Relaxed structures from a DFT study of interstitial N at the perfect 60° dislocation in Si (Fd-3m)

They can include metastable forms and reference structures, such as a clean host or a free molecule. Learned potentials proposed many of the starting structures, and made any amorphous part.

The defect in the dipole's cell (NSi576, net moment 1 μB), relaxed in r2SCAN:
577
Lattice="18.2425 -18.9558 -1.0481 21.6862 18.9558 0.6063 0 0 15.3992" pbc="T T T"
Si 23.916 -0.401 -0.222
Si 26.084 0.453 -0.246
Si 17.625 -2.754 -0.064
Si 19.85 -16.2 0.043
Si 22.128 -15.403 0.044
Si 22.257 -5.924 0.044
Si 15.476 -3.586 0.012
Si 22.101 -3.558 -0.045
Si 24.31 -2.749 -0.035
Si 15.497 -15.409 0.101
Si 22.286 -13.035 0.087
Si 24.557 -12.274 0.118
Si 17.858 -12.239 0.112
Si 17.897 -9.88 0.124
Si 24.596 -9.88 0.109
Si 20.107 -9.081 0.091
Si 20.048 -6.717 0.054
Si 26.834 -6.656 0.105
Si 15.642 -5.936 0.098
Si 29.069 -3.305 0.097
Si 15.652 -13.059 0.167
Si 13.548 -9.126 0.202
Si 26.85 -9.08 0.159
Si 13.499 -6.811 0.164
Si 29.083 -5.759 0.159
Si 11.29 -3.169 0.156
Si 31.487 -2.57 0.305
Si 10.884 -0.92 0.341
Si 11.349 -9.851 0.378
Si 9.12 -6.134 0.506
Si 38.815 -0.419 0.545
Si 32.162 -0.245 0.483
Si 6.904 -6.771 0.634
Si 9.135 -3.849 0.604
Si 34.47 0.453 0.557
Si 4.979 -2.759 0.775
Si 34.956 2.777 0.768
Si 33.043 6.803 0.932
Si 5.418 -0.42 0.99
Si 1.159 0.414 0.998
Si 7.696 0.308 1.053
Si 8.401 2.614 1.142
Si 30.818 3.935 1.072
Si 30.819 6.206 1.097
Si 28.594 9.884 1.186
Si 28.719 3.055 1.261
Si 10.846 3.287 1.341
Si 10.846 5.74 1.292
Si 13.1 6.635 1.348
Si 26.482 6.748 1.281
Si 13.087 9.062 1.296
Si 26.418 9.083 1.286
Si 15.331 9.901 1.337
Si 15.357 12.317 1.311
Si 24.488 3.568 1.448
Si 17.688 5.916 1.417
Si 24.32 5.921 1.38
Si 19.901 6.713 1.418
Si 19.84 9.08 1.392
Si 22.055 9.874 1.373
Si 22.09 12.237 1.397
Si 17.641 13.053 1.392
Si 24.301 13.053 1.356
Si 17.783 15.427 1.43
Si 24.444 15.409 1.431
Si 15.634 2.728 1.485
Si 22.333 2.742 1.511
Si 17.845 3.55 1.499
Si 20.09 16.201 1.471
Si 29.158 0.834 1.585
Si 13.976 -0.452 1.673
Si 20.557 -0.412 1.694
Si 27.212 -0.337 1.748
Si 16.116 0.391 1.653
Si 22.742 0.398 1.68
Si 18.752 -3.564 1.876
Si 25.529 -3.517 1.923
Si 14.372 -2.801 1.931
Si 20.935 -2.761 1.856
Si 16.528 -16.229 2.001
Si 18.766 -15.398 1.97
Si 18.938 -13.037 2.024
Si 21.175 -12.24 2.01
Si 21.221 -9.872 2.015
Si 23.457 -9.087 2.023
Si 16.737 -6.735 2.022
Si 23.413 -6.708 1.98
Si 18.92 -5.923 1.97
Si 25.646 -5.898 2.009
Si 27.773 -2.648 1.974
Si 14.595 -12.242 2.102
Si 14.619 -9.907 2.121
Si 27.976 -9.926 2.101
Si 16.802 -9.087 2.054
Si 30.222 -6.62 2.107
Si 12.431 -6.176 2.142
Si 12.358 -3.895 2.06
Si 32.505 -5.861 2.208
Si 32.622 -3.47 2.222
Si 10.237 -9.149 2.34
Si 34.967 -2.74 2.339
Si 10.226 -6.85 2.391
Si 31.29 0.723 2.45
Si 35.489 -0.412 2.46
Si 37.762 0.392 2.474
Si 5.861 -5.974 2.588
Si 8.113 -2.949 2.563
Si 5.928 -3.645 2.673
Si 33.994 3.647 2.728
Si 10.839 -0.889 2.785
Si 34.078 5.973 2.823
Si 2.169 -0.401 2.933
Si 31.8 2.97 2.896
Si 8.56 -0.668 2.972
Si 4.464 0.402 2.961
Si 4.96 2.736 3.017
Si 7.305 3.46 3.072
Si 7.426 5.851 3.099
Si 29.718 6.856 3.059
Si 29.696 9.153 3.089
Si 27.566 6.019 3.218
Si 9.714 6.594 3.194
Si 11.963 9.901 3.203
Si 25.331 9.892 3.216
Si 12.157 2.626 3.318
Si 27.668 3.688 3.271
Si 14.294 5.878 3.291
Si 21.026 5.915 3.348
Si 16.525 6.706 3.32
Si 23.215 6.718 3.308
Si 16.476 9.093 3.275
Si 23.146 9.073 3.291
Si 18.716 9.879 3.31
Si 25.347 12.229 3.261
Si 18.752 12.253 3.321
Si 20.999 13.036 3.33
Si 19.011 2.751 3.443
Si 25.576 2.776 3.392
Si 14.405 3.496 3.373
Si 21.201 3.555 3.424
Si 21.159 15.399 3.394
Si 23.411 16.218 3.381
Si 12.691 0.309 3.502
Si 17.23 -0.419 3.615
Si 23.892 -0.408 3.649
Si 19.398 0.403 3.595
Si 26.053 0.452 3.636
Si 22.096 -3.563 3.801
Si 17.63 -2.763 3.79
Si 24.308 -2.754 3.813
Si 19.814 -16.202 3.889
Si 15.488 -15.425 3.943
Si 22.101 -15.401 3.889
Si 22.275 -13.035 3.933
Si 20.101 -9.087 3.938
Si 20.043 -6.723 3.899
Si 22.254 -5.929 3.89
Si 15.484 -3.595 3.855
Si 11.212 -2.989 3.869
Si 15.643 -13.07 4.005
Si 24.548 -12.274 3.963
Si 17.851 -12.248 3.959
Si 17.891 -9.888 3.971
Si 24.592 -9.882 3.955
Si 26.848 -9.086 4.007
Si 26.832 -6.663 3.955
Si 15.638 -5.949 3.952
Si 29.085 -5.779 4.009
Si 29.072 -3.332 3.953
Si 13.547 -9.171 4.079
Si 13.51 -6.861 4.067
Si 11.342 -9.892 4.229
Si 31.506 -2.669 4.157
Si 9.13 -6.09 4.342
Si 32.172 -0.367 4.286
Si 9.127 -3.792 4.426
Si 38.738 -0.416 4.421
Si 34.456 0.409 4.394
Si 6.923 -6.773 4.485
Si 4.999 -2.749 4.637
Si 34.952 2.742 4.61
Si 33.027 6.757 4.782
Si 5.53 -0.427 4.875
Si 1.092 0.416 4.853
Si 30.827 3.784 4.895
Si 30.82 6.082 4.931
Si 7.875 0.289 4.988
Si 8.44 2.622 5.001
Si 28.613 9.867 5.049
Si 10.854 5.743 5.145
Si 26.459 6.817 5.13
Si 13.091 9.056 5.146
Si 26.409 9.134 5.132
Si 28.714 2.975 5.243
Si 10.865 3.295 5.199
Si 24.317 5.931 5.235
Si 13.105 6.632 5.198
Si 19.833 9.081 5.238
Si 15.345 9.861 5.2
Si 22.05 9.876 5.22
Si 22.086 12.238 5.246
Si 15.384 12.252 5.188
Si 24.301 13.05 5.206
Si 15.621 2.728 5.329
Si 17.836 3.548 5.343
Si 24.483 3.577 5.317
Si 17.68 5.918 5.262
Si 19.895 6.713 5.265
Si 17.65 13.034 5.26
Si 17.804 15.407 5.319
Si 24.456 15.407 5.286
Si 20.089 16.194 5.337
Si 22.325 2.751 5.366
Si 13.846 -0.498 5.495
Si 20.54 -0.414 5.539
Si 16.014 0.38 5.485
Si 22.702 0.403 5.523
Si 27.203 -0.364 5.605
Si 18.751 -3.571 5.727
Si 20.931 -2.763 5.703
Si 18.747 -15.405 5.827
Si 23.404 -6.718 5.828
Si 18.923 -5.93 5.819
Si 12.286 -3.73 5.821
Si 25.516 -3.531 5.769
Si 14.374 -2.806 5.767
Si 27.759 -2.675 5.819
Si 16.497 -16.229 5.866
Si 18.929 -13.043 5.875
Si 21.168 -12.247 5.861
Si 21.215 -9.879 5.863
Si 16.801 -9.092 5.903
Si 23.452 -9.096 5.872
Si 16.741 -6.738 5.871
Si 25.636 -5.911 5.858
Si 14.601 -12.271 5.954
Si 14.63 -9.945 5.979
Si 27.972 -9.932 5.95
Si 30.218 -6.64 5.96
Si 12.382 -6.055 5.955
Si 32.51 -5.907 6.062
Si 32.63 -3.531 6.076
Si 10.242 -9.136 6.175
Si 10.216 -6.834 6.226
Si 34.948 -2.744 6.209
Si 31.345 0.624 6.206
Si 29.057 0.849 6.24
Si 5.873 -5.954 6.427
Si 8.175 -2.946 6.433
Si 35.344 -0.391 6.395
Si 37.678 0.395 6.367
Si 5.971 -3.625 6.528
Si 34.011 3.62 6.578
Si 2.159 -0.403 6.744
Si 31.843 2.873 6.742
Si 34.082 5.949 6.67
Si 4.43 0.412 6.76
Si 4.955 2.741 6.849
Si 8.763 -0.725 6.928
Si 7.303 3.473 6.906
Si 7.422 5.857 6.94
Si 29.764 6.767 6.924
Si 29.727 9.09 6.939
Si 9.712 6.593 7.04
Si 27.645 3.837 7.11
Si 14.291 5.867 7.145
Si 27.54 6.126 7.062
Si 16.48 9.071 7.14
Si 23.143 9.081 7.14
Si 11.961 9.887 7.053
Si 25.326 9.907 7.076
Si 25.355 12.243 7.115
Si 12.16 2.593 7.178
Si 25.601 2.782 7.245
Si 14.403 3.483 7.227
Si 21.02 5.919 7.197
Si 16.525 6.69 7.179
Si 23.208 6.725 7.159
Si 18.717 9.865 7.167
Si 18.756 12.237 7.184
Si 20.999 13.028 7.184
Si 21.158 15.389 7.249
Si 23.403 16.213 7.225
Si 19.001 2.754 7.291
Si 21.188 3.558 7.275
Si 17.214 -0.416 7.435
Si 12.755 0.28 7.425
Si 19.387 0.404 7.433
Si 23.811 -0.411 7.483
Si 25.953 0.422 7.452
Si 22.085 -3.568 7.646
Si 17.621 -2.758 7.633
Si 19.835 -16.204 7.729
Si 22.117 -15.408 7.735
Si 20.04 -6.725 7.749
Si 22.248 -5.934 7.738
Si 15.472 -3.592 7.709
Si 24.287 -2.753 7.653
Si 15.464 -15.429 7.815
Si 22.278 -13.041 7.781
Si 24.55 -12.283 7.814
Si 17.847 -12.249 7.809
Si 17.891 -9.887 7.82
Si 24.587 -9.892 7.805
Si 20.1 -9.089 7.787
Si 26.819 -6.682 7.803
Si 15.637 -5.945 7.794
Si 29.049 -3.372 7.795
Si 15.639 -13.072 7.868
Si 13.539 -9.147 7.896
Si 26.841 -9.1 7.856
Si 13.494 -6.827 7.859
Si 29.066 -5.807 7.856
Si 11.292 -3.17 7.853
Si 31.473 -2.742 7.968
Si 10.889 -0.921 8.037
Si 11.336 -9.881 8.066
Si 9.123 -6.132 8.199
Si 31.864 -0.412 8.201
Si 38.797 -0.421 8.239
Si 6.91 -6.779 8.318
Si 9.137 -3.848 8.299
Si 34.244 0.439 8.361
Si 4.977 -2.751 8.471
Si 34.911 2.758 8.507
Si 33.034 6.766 8.618
Si 5.424 -0.416 8.683
Si 7.701 0.307 8.749
Si 1.148 0.409 8.69
Si 29.07 0.75 8.662
Si 8.402 2.613 8.838
Si 30.934 3.599 8.827
Si 30.876 5.95 8.807
Si 28.601 9.872 8.859
Si 28.725 3.021 8.988
Si 10.847 3.283 9.039
Si 10.845 5.733 8.99
Si 13.099 6.623 9.047
Si 26.445 6.828 9.001
Si 13.087 9.045 8.998
Si 26.4 9.14 8.994
Si 17.684 5.918 9.12
Si 24.309 5.929 9.081
Si 19.897 6.713 9.12
Si 19.837 9.078 9.094
Si 15.341 9.854 9.059
Si 22.051 9.875 9.074
Si 15.378 12.246 9.056
Si 22.088 12.235 9.098
Si 17.647 13.03 9.115
Si 24.299 13.053 9.058
Si 24.445 15.408 9.13
Si 15.632 2.728 9.185
Si 22.317 2.751 9.213
Si 17.84 3.552 9.2
Si 24.472 3.573 9.152
Si 17.792 15.404 9.183
Si 20.092 16.193 9.191
N 30.563 0.052 9.328
Si 13.978 -0.452 9.376
Si 20.529 -0.41 9.402
Si 27.177 -0.347 9.386
Si 16.118 0.392 9.357
Si 22.7 0.405 9.393
Si 18.754 -3.558 9.574
Si 25.495 -3.533 9.604
Si 14.374 -2.801 9.63
Si 20.935 -2.756 9.553
Si 27.723 -2.678 9.645
Si 16.54 -16.222 9.701
Si 18.774 -15.397 9.663
Si 18.94 -13.034 9.72
Si 21.175 -12.242 9.707
Si 21.216 -9.875 9.711
Si 23.45 -9.096 9.72
Si 16.745 -6.719 9.72
Si 23.398 -6.719 9.674
Si 18.927 -5.914 9.668
Si 25.626 -5.916 9.701
Si 14.636 -12.194 9.804
Si 14.639 -9.871 9.82
Si 27.966 -9.943 9.8
Si 16.82 -9.064 9.751
Si 30.202 -6.655 9.811
Si 12.434 -6.178 9.838
Si 12.36 -3.896 9.757
Si 12.433 -12.891 9.92
Si 32.491 -5.895 9.923
Si 32.559 -3.511 9.934
Si 10.242 -9.15 10.028
Si 10.228 -6.851 10.083
Si 34.922 -2.732 10.063
Si 35.47 -0.395 10.151
Si 37.757 0.394 10.164
Si 5.861 -5.968 10.268
Si 8.116 -2.949 10.26
Si 5.93 -3.64 10.363
Si 10.841 -0.891 10.482
Si 34.08 3.766 10.465
Si 2.182 -0.404 10.618
Si 8.562 -0.668 10.669
Si 4.471 0.4 10.653
Si 4.957 2.735 10.709
Si 29.742 6.828 10.693
Si 29.707 9.132 10.744
Si 31.963 2.982 10.849
Si 7.303 3.455 10.767
Si 7.421 5.844 10.796
Si 27.654 3.754 10.91
Si 27.564 6.066 10.888
Si 9.71 6.583 10.892
Si 11.956 9.877 10.902
Si 25.323 9.911 10.933
Si 12.155 2.625 11.02
Si 14.292 5.876 10.996
Si 16.526 6.697 11.034
Si 23.208 6.721 11.01
Si 16.48 9.079 11
Si 23.144 9.076 10.992
Si 18.719 9.866 11.02
Si 18.761 12.237 11.036
Si 25.346 12.242 10.969
Si 21.005 13.029 11.036
Si 30.736 -0.342 11.05
Si 19.006 2.753 11.146
Si 25.587 2.783 11.08
Si 14.404 3.494 11.075
Si 21.192 3.558 11.127
Si 21.021 5.917 11.051
Si 21.171 15.391 11.1
Si 23.42 16.214 11.084
Si 12.691 0.308 11.203
Si 17.231 -0.414 11.325
Si 23.904 -0.398 11.328
Si 19.398 0.406 11.311
Si 26.069 0.456 11.307
Si 22.1 -3.554 11.5
Si 17.637 -2.756 11.492
Si 24.31 -2.746 11.51
Si 19.826 -16.201 11.582
Si 22.107 -15.405 11.586
Si 22.27 -13.041 11.632
Si 20.12 -9.066 11.638
Si 20.053 -6.706 11.599
Si 26.782 -6.719 11.65
Si 22.262 -5.919 11.59
Si 15.49 -3.586 11.556
Si 28.931 -3.474 11.618
Si 11.214 -2.991 11.567
Si 15.617 -15.318 11.66
Si 15.699 -12.988 11.712
Si 24.54 -12.288 11.662
Si 17.896 -12.202 11.661
Si 17.914 -9.852 11.672
Si 24.573 -9.903 11.655
Si 26.822 -9.123 11.705
Si 15.647 -5.936 11.652
Si 29.01 -5.867 11.701
Si 31.195 -2.643 11.681
Si 13.562 -9.145 11.78
Si 13.518 -6.841 11.768
Si 11.354 -9.848 11.932
Si 9.133 -6.093 12.037
Si 32.407 0.912 11.956
Si 9.129 -3.794 12.124
Si 38.779 -0.422 12.086
Si 34.686 0.64 12.092
Si 6.921 -6.764 12.16
Si 5.006 -2.753 12.336
Si 35.116 2.924 12.333
Si 1.118 0.416 12.534
Si 33.046 6.812 12.487
Si 5.531 -0.429 12.573
Si 30.832 3.985 12.612
Si 30.812 6.244 12.639
Si 7.875 0.287 12.687
Si 8.437 2.621 12.701
Si 28.795 2.957 12.735
Si 28.61 9.88 12.703
Si 29.339 0.664 12.776
Si 10.852 5.742 12.846
Si 26.469 6.805 12.827
Si 26.415 9.127 12.834
Si 10.862 3.294 12.9
Si 24.322 5.929 12.927
Si 13.102 6.632 12.901
Si 13.086 9.056 12.852
Si 19.839 9.075 12.945
Si 15.336 9.873 12.915
Si 22.054 9.873 12.925
Si 22.093 12.235 12.95
Si 15.37 12.274 12.908
Si 24.306 13.052 12.916
Si 15.62 2.728 13.033
Si 24.48 3.574 12.999
Si 17.681 5.913 12.972
Si 19.896 6.709 12.972
Si 17.645 13.036 12.959
Si 17.797 15.407 13.011
Si 24.464 15.409 12.992
Si 20.091 16.193 13.031
Si 22.327 2.749 13.062
Si 17.836 3.544 13.051
Si 13.845 -0.496 13.198
Si 20.573 -0.409 13.247
Si 16.013 0.381 13.191
Si 22.746 0.405 13.229
Si 27.285 -0.321 13.262
Si 18.761 -3.562 13.431
Si 20.944 -2.758 13.407
Si 18.791 -15.394 13.533
Si 23.406 -6.71 13.531
Si 18.933 -5.919 13.522
Si 12.286 -3.723 13.523
Si 25.516 -3.522 13.474
Si 14.376 -2.802 13.469
Si 27.751 -2.658 13.513
Si 16.56 -16.211 13.568
Si 18.948 -13.03 13.579
Si 21.182 -12.238 13.565
Si 21.222 -9.87 13.567
Si 16.814 -9.075 13.606
Si 23.457 -9.09 13.574
Si 16.75 -6.724 13.574
Si 25.637 -5.906 13.558
Si 14.616 -12.238 13.66
Si 14.64 -9.917 13.683
Si 27.971 -9.926 13.651
Si 30.204 -6.616 13.654
Si 12.384 -6.046 13.658
Si 32.465 -5.765 13.721
Si 32.517 -3.31 13.692
Si 10.24 -9.124 13.882
Si 10.217 -6.824 13.931
Si 34.922 -2.681 13.853
Si 35.493 -0.361 14.02
Si 37.779 0.407 14.033
Si 5.879 -5.965 14.124
Si 8.176 -2.951 14.134
Si 31.319 0.909 14.051
Si 5.973 -3.634 14.227
Si 34.007 3.68 14.282
Si 2.16 -0.4 14.443
Si 34.092 5.998 14.379
Si 4.432 0.409 14.461
Si 31.772 3.129 14.512
Si 8.758 -0.726 14.63
Si 4.956 2.74 14.551
Si 7.303 3.473 14.608
Si 7.422 5.859 14.642
Si 29.715 6.896 14.597
Si 29.693 9.187 14.628
Si 27.689 3.694 14.696
Si 27.573 6.023 14.716
Si 9.712 6.598 14.742
Si 14.29 5.87 14.848
Si 16.479 9.076 14.842
Si 23.151 9.076 14.841
Si 11.96 9.904 14.755
Si 25.34 9.892 14.782
Si 25.363 12.233 14.82
Si 12.158 2.594 14.879
Si 25.6 2.779 14.923
Si 14.401 3.485 14.929
Si 21.029 5.915 14.899
Si 16.523 6.694 14.883
Si 23.218 6.72 14.857
Si 18.717 9.867 14.866
Si 18.757 12.238 14.878
Si 21.001 13.028 14.881
Si 21.164 15.39 14.941
Si 23.407 16.217 14.924
Si 19.01 2.75 14.993
Si 21.198 3.553 14.976
Si 17.224 -0.414 15.135
Si 12.75 0.281 15.126
Si 19.402 0.402 15.133
